Relaxed surfaces of Mo2Co3Si (P63/mmc)

Miller indices refer to the conventional cell with roughly a = 4.7 Å, c = 7.4 Å. A slab's termination, or an adsorbate's site, needn't be the most stable one. Unless it was free, the lattice is the bulk crystal's, which may come from another functional.

A (0001) slab with NH3 added as an adsorbate (Co36H3Mo24NSi12), relaxed in RPBE with the first 36 atoms held:
76
Lattice="0 8.2984 0 -7.1866 4.1492 0 0 0 28.0792" pbc="T T F"
Co 0 1.408 6.196
Co -5.968 3.445 6.196
Co -3.615 3.445 6.196
Co -1.177 3.445 6.196
Co -2.396 5.557 6.196
Co -6.01 7.595 6.196
Co -3.572 7.595 6.196
Co -1.219 7.595 6.196
Co -4.791 9.706 6.196
Mo -2.396 1.383 7.284
Mo -4.791 5.532 7.284
Mo 0 5.532 7.284
Si 0 0 7.975
Si -2.396 4.149 7.975
Si -4.791 8.298 7.975
Mo -4.791 2.766 8.403
Mo 0 2.766 8.403
Mo -2.396 6.915 8.403
Co -1.231 0.711 9.754
Co -2.396 2.728 9.754
Co -5.956 4.86 9.754
Co -3.626 4.86 9.754
Co -1.165 4.86 9.754
Co -4.791 6.877 9.754
Co 0 6.877 9.754
Co -6.022 9.009 9.754
Co -3.56 9.009 9.754
Mo -4.791 2.766 11.109
Mo 0 2.766 11.109
Mo -2.396 6.915 11.109
Si 0 0 11.61
Si -2.396 4.149 11.61
Si -4.791 8.298 11.61
Mo -2.396 1.383 12.112
Mo -4.791 5.532 12.112
Mo 0 5.532 12.112
Co 0 1.425 13.461
Co -5.953 3.437 13.461
Co -3.63 3.437 13.461
Co -1.162 3.437 13.463
Co -2.395 5.574 13.461
Co -6.025 7.586 13.461
Co -3.557 7.586 13.461
Co -1.233 7.586 13.463
Co -4.791 9.723 13.463
Mo -2.396 1.383 14.839
Mo -4.791 5.532 14.843
Mo 0 5.532 14.839
Si -7.182 4.152 15.278
Si -2.4 4.152 15.278
Si -4.791 8.293 15.278
Mo -4.791 2.768 15.862
Mo -7.185 6.915 15.862
Mo -2.397 6.915 15.862
Co -2.394 2.753 17.196
Co -5.976 4.848 17.199
Co -3.606 4.848 17.199
Co -1.186 4.846 17.196
Co -4.791 6.901 17.199
Co -0.001 6.902 17.196
Co -5.999 8.997 17.196
Co -3.583 8.997 17.196
Co -1.21 8.995 17.196
Mo -4.791 2.779 18.536
Mo -7.176 6.909 18.536
Mo -2.407 6.909 18.536
Mo -2.396 1.383 19.231
Si -2.392 4.147 19.192
Mo 0 5.532 19.231
Si -4.791 8.303 19.192
Si -0.004 8.296 19.192
Mo -4.791 5.532 19.309
N -4.791 5.532 21.641
H -4.778 4.575 21.996
H -5.627 5.999 21.996
H -3.969 6.022 21.996

A (0001) slab with NH3 added as an adsorbate (Co36H3Mo24NSi12), relaxed in RPBE with the first 36 atoms held:
76
Lattice="0 8.2984 0 -7.1866 4.1492 0 0 0 28.0792" pbc="T T F"
Mo -2.396 1.383 6.323
Mo -4.791 5.532 6.323
Mo 0 5.532 6.323
Si 0 0 6.367
Si -2.396 4.149 6.367
Si -4.791 8.298 6.367
Mo -4.791 2.766 7.063
Mo 0 2.766 7.063
Mo -2.396 6.915 7.063
Co -1.212 0.7 8.365
Co -2.396 2.75 8.365
Co -5.975 4.849 8.365
Co -3.607 4.849 8.365
Co -1.184 4.849 8.365
Co -4.791 6.899 8.365
Co 0 6.899 8.365
Co -6.003 8.998 8.365
Co -3.579 8.998 8.365
Mo -4.791 2.766 9.754
Mo 0 2.766 9.754
Mo -2.396 6.915 9.754
Si 0 0 10.255
Si -2.396 4.149 10.255
Si -4.791 8.298 10.255
Mo -2.396 1.383 10.757
Mo -4.791 5.532 10.757
Mo 0 5.532 10.757
Co 0 1.421 12.112
Co -5.956 3.439 12.112
Co -3.626 3.439 12.112
Co -1.165 3.439 12.112
Co -2.396 5.57 12.112
Co -6.022 7.588 12.112
Co -3.56 7.588 12.112
Co -1.231 7.588 12.112
Co -4.791 9.719 12.112
Mo -2.399 1.385 13.451
Mo -4.791 5.535 13.456
Mo -7.183 9.683 13.451
Si -2.394 4.148 13.98
Si -4.791 8.297 13.984
Si -0.001 8.298 13.98
Mo -7.185 6.914 14.445
Mo -2.397 6.915 14.445
Mo -4.791 2.775 14.457
Co -2.397 2.719 15.843
Co -5.949 4.872 15.841
Co -3.632 4.872 15.84
Co -1.154 4.865 15.834
Co -6.031 9.015 15.843
Co -3.551 9.015 15.844
Co -1.241 9.014 15.835
Co -7.185 11.017 15.841
Co -4.791 6.879 15.871
Mo -0.001 2.761 17.168
Mo -2.392 6.909 17.168
Mo -4.792 11.041 17.171
Si -2.387 4.151 17.6
Si -0.008 8.3 17.6
Si -4.79 8.354 17.64
Mo -4.791 5.513 18.292
Mo -7.149 9.686 18.312
Mo -2.424 9.688 18.311
Co -0.023 1.397 19.383
Co -1.173 3.442 19.379
Co -5.968 3.47 19.377
Co -3.617 3.471 19.375
Co -2.372 5.547 19.381
Co -6.01 7.546 19.363
Co -3.573 7.545 19.361
Co -1.224 7.591 19.379
Co -4.792 9.7 19.559
N -4.729 9.6 21.643
H -3.84 9.188 21.94
H -5.486 9.019 22.012
H -4.804 10.528 22.07
